Relaxed structures: Cr(110) on Nb2O5(110) (B-type pentoxide structure)

The metal film is strained to fit the substrate, and the learned potential PET-MAD placed it. DFT then relaxed the substrate's upper half and the film's two nearest planes, with the rest of the film rigid.

The substrate's slab alone (16 Nb and 40 O atoms), relaxed in r2SCAN+rVV10:
56
Lattice="5.5486 0 0 2.2285 13.2614 0 0 0 26.4493" pbc="T T F"
O 5.2 4.59 5.5
O 3.54 11.22 5.5
O 0.238 0.98 5.635
O 4.127 7.611 5.635
Nb 5.746 2.82 6.123
Nb 4.086 9.451 6.123
O 2.701 0.565 6.574
O 6.59 7.196 6.574
O 1.877 3.055 6.653
Nb 4.892 6.073 6.728
O 5.766 9.686 6.653
Nb 3.232 12.704 6.728
O 4.564 2.692 7.504
O 2.904 9.323 7.504
O 3.436 5.454 7.614
O 7.324 12.084 7.614
Nb 2.927 1.779 7.975
Nb 6.816 8.409 7.975
O 6.145 5.135 8.111
O 4.485 11.765 8.111
O 1.062 0.92 8.455
O 4.951 7.551 8.455
O 3.86 0.566 9.093
O 2.2 7.197 9.093
O 2.501 3.235 9.247
Nb 2.033 5.09 9.238
O 6.39 9.866 9.247
Nb 5.922 11.721 9.238
Nb 5.71 1.072 10.203
O 5.341 2.877 10.216
O 3.902 5.551 10.235
Nb 4.05 7.702 10.203
O 3.681 9.507 10.216
O 2.241 12.181 10.235
O 1.152 5.213 10.954
O 5.04 11.844 10.954
O 1.628 0.997 11.316
O 5.516 7.627 11.316
Nb 4.833 4.404 11.419
Nb 3.173 11.034 11.419
O 4.346 0.672 11.787
O 2.686 7.303 11.787
O 3.212 3.457 11.886
O 7.101 10.088 11.886
Nb 2.87 0.073 12.669
Nb 1.21 6.704 12.669
O 5.883 3.102 12.764
O 5.038 5.585 12.83
O 4.223 9.733 12.764
O 3.378 12.216 12.83
Nb 2.019 3.324 13.265
Nb 5.907 9.955 13.265
O 1.968 5.168 13.756
O 5.856 11.798 13.756
O 2.572 1.555 13.894
O 6.46 8.185 13.894

The strained film alone (48 Cr atoms), relaxed in r2SCAN+rVV10:
48
Lattice="5.5486 0 0 2.2285 13.2614 0 0 0 26.4493" pbc="T T F"
Cr 0.264 0.219 15.839
Cr 3.039 0.219 15.839
Cr 1.561 2.429 15.839
Cr 4.335 2.429 15.839
Cr 2.857 4.64 15.839
Cr 5.631 4.64 15.839
Cr 1.379 6.85 15.839
Cr 4.153 6.85 15.839
Cr 2.675 9.06 15.839
Cr 5.449 9.06 15.839
Cr 3.971 11.27 15.839
Cr 6.745 11.271 15.839
Cr 1.651 0.219 17.919
Cr 4.426 0.219 17.919
Cr 2.948 2.429 17.919
Cr 5.722 2.429 17.919
Cr 1.47 4.64 17.919
Cr 4.244 4.64 17.919
Cr 2.766 6.85 17.919
Cr 5.54 6.85 17.919
Cr 4.062 9.06 17.919
Cr 6.836 9.06 17.919
Cr 2.584 11.27 17.919
Cr 5.358 11.27 17.919
Cr 0.264 0.219 20.002
Cr 3.038 0.219 20.002
Cr 1.56 2.429 20.001
Cr 4.335 2.429 20.001
Cr 2.857 4.64 20.002
Cr 5.631 4.64 20.002
Cr 1.379 6.85 20.001
Cr 4.153 6.85 20.001
Cr 2.675 9.06 20.002
Cr 5.449 9.06 20.002
Cr 3.971 11.27 20.001
Cr 6.745 11.27 20.001
Cr 1.651 0.219 22.084
Cr 4.426 0.219 22.084
Cr 2.947 2.429 22.084
Cr 5.722 2.429 22.084
Cr 1.469 4.64 22.084
Cr 4.244 4.64 22.084
Cr 2.766 6.85 22.084
Cr 5.54 6.85 22.084
Cr 4.062 9.06 22.084
Cr 6.836 9.06 22.084
Cr 2.584 11.27 22.084
Cr 5.358 11.27 22.084
